Relaxed structures from a DFT study of the gas-phase oxidative addition Ir(C2H4)(acac) + HCl → IrH(C2H4)(acac)Cl; acac: acetylacetonate

They can include metastable forms and fragments. Learned potentials proposed many of the starting structures.

A free molecule (7 C, 1 Cl, 12 H, 1 Ir and 2 O atoms, singlet), relaxed in ωB97X-D3(BJ):
23
pbc="F F F"
Ir -1.424 -0.302 -0.481
C -1.842 -2.103 -1.582
H -1.01 -2.805 -1.477
H -2.828 -2.473 -1.287
C -1.733 -1.022 -2.461
H -0.809 -0.875 -3.031
H -2.637 -0.545 -2.853
C 0.06 2.281 2.611
H -0.539 1.852 3.429
H 1.066 2.522 2.977
H -0.448 3.203 2.288
C 0.08 1.307 1.462
O -1.082 1.031 0.999
C 1.305 0.805 0.999
H 2.202 1.145 1.516
C 1.495 -0.052 -0.102
C 2.895 -0.432 -0.516
H 2.985 -1.529 -0.517
H 3.658 -0.001 0.145
H 3.07 -0.087 -1.547
O 0.578 -0.553 -0.829
Cl -3.667 0.105 -0.236
H -1.374 -1.471 0.493

The reactants' complex (7 C, 1 Cl, 12 H, 1 Ir and 2 O atoms, singlet), relaxed in ωB97X-D3(BJ):
23
pbc="F F F"
Ir 1.274 0.508 -0.553
C 1.412 1.859 -2.135
H 2.227 1.643 -2.837
H 0.437 1.996 -2.619
C 1.682 2.522 -0.905
H 2.707 2.821 -0.651
H 0.913 3.161 -0.456
C -0.052 -2.99 1.621
H 0.664 -2.93 2.455
H 0.322 -3.755 0.922
H -1.033 -3.298 2.005
C -0.098 -1.658 0.914
O 1.032 -1.261 0.453
C -1.312 -0.971 0.811
H -2.184 -1.448 1.258
C -1.528 0.278 0.186
C -2.918 0.868 0.175
H -3.651 0.222 0.674
H -2.897 1.849 0.675
H -3.229 1.038 -0.867
O -0.654 0.994 -0.391
Cl 3.517 -0.164 -0.685
H 3.369 -1.282 -0.05
